Relaxed surfaces of CsSe4Zr18S12 (Cmm2)

Miller indices refer to the conventional cell with roughly a = 7.0 Å, b = 7.0 Å, c = 29.4 Å. A slab's termination, or an adsorbate's site, needn't be the most stable one. Unless it was free, the lattice is the bulk crystal's, which may come from another functional.

A (001) slab (2 Cs, 24 S, 8 Se and 36 Zr atoms), relaxed in r2SCAN with the first 52 atoms held:
70
Lattice="6.999 0 0 0 7.0005 0 0 0 45.9595" pbc="T T F"
S 1.753 0 14.202
S 5.246 0 14.202
S 1.746 3.5 14.202
S 5.253 3.5 14.202
Zr 0 1.749 15.182
Zr 3.5 1.751 15.182
Zr 3.5 5.249 15.182
Zr 0 5.252 15.182
S 1.75 1.75 17.19
S 5.249 1.75 17.19
S 1.75 5.25 17.19
S 5.249 5.25 17.19
Zr 0 0 18.177
Zr 3.5 0 18.176
Zr 0 3.5 18.176
Zr 3.5 3.5 18.177
S 0 1.75 20.17
S 3.5 1.75 20.17
S 0 5.25 20.17
S 3.5 5.25 20.17
Zr 1.75 0 21.154
Zr 5.249 0 21.154
Zr 1.75 3.5 21.154
Zr 5.249 3.5 21.154
S 0 0 23.149
S 3.5 0 23.149
S 0 3.5 23.149
S 3.5 3.5 23.149
Zr 1.75 1.75 24.132
Zr 5.249 1.75 24.132
Zr 1.75 5.25 24.132
Zr 5.249 5.25 24.132
S 1.749 0 26.125
S 5.25 0 26.125
S 1.75 3.5 26.125
S 5.249 3.5 26.125
Zr 3.5 1.75 27.101
Zr 0 1.751 27.101
Zr 0 5.25 27.101
Zr 3.5 5.251 27.101
S 1.75 1.75 29.113
S 5.249 1.75 29.113
S 1.75 5.25 29.113
S 5.249 5.25 29.113
Zr 0 0 30.006
Zr 3.5 0 30.002
Zr 0 3.5 30.002
Zr 3.5 3.5 30.006
Zr 1.75 1.75 31.93
Zr 5.249 1.75 31.93
Zr 1.75 5.25 31.93
Zr 5.249 5.25 31.93
Cs 0 0 8.427
Se 1.745 1.745 11.023
Se 5.254 1.745 11.023
Se 1.745 5.256 11.023
Se 5.254 5.256 11.023
Zr 3.5 0 12.233
Zr 0 3.5 12.231
Zr 3.5 3.5 12.229
Zr 0 0 12.28
Zr 3.5 3.5 33.713
Zr 0 0 33.794
Zr 3.5 0 33.78
Zr 0 3.5 33.781
Se 1.756 1.756 34.904
Se 5.243 1.756 34.904
Se 1.756 5.244 34.904
Se 5.243 5.244 34.904
Cs 3.5 3.5 37.521

A (001) slab (1 Cs, 12 S, 4 Se and 18 Zr atoms), relaxed in r2SCAN with the first 24 atoms held:
35
Lattice="4.9496 0 0 -0.0011 4.9496 0 0 0 43.1014" pbc="T T F"
S 1.239 1.24 14.202
S 3.709 3.71 14.202
Zr 3.713 1.237 15.182
Zr 1.236 3.713 15.182
S 2.475 0 17.19
S -0.001 2.475 17.19
Zr 0 0 18.177
Zr 2.474 2.475 18.176
S 3.712 1.237 20.17
S 1.237 3.712 20.17
Zr 1.237 1.237 21.154
Zr 3.711 3.712 21.154
S 0 0 23.149
S 2.474 2.475 23.149
Zr 2.475 0 24.132
Zr -0.001 2.475 24.132
S 1.237 1.237 26.125
S 3.712 3.712 26.125
Zr 3.712 1.238 27.101
Zr 1.237 3.712 27.101
S 2.475 0 29.113
S -0.001 2.475 29.113
Zr 0 0 30.006
Zr 2.474 2.475 30.002
Cs 0 0 8.279
Se 2.475 0 11.002
Se -0.001 2.475 11.002
Zr 2.474 2.475 12.227
Zr 0 0 12.263
Zr 2.475 0 31.941
Zr -0.001 2.475 31.941
Zr 0 0 33.803
Zr 2.474 2.475 33.804
Se 2.475 0 34.88
Se -0.001 2.475 34.88
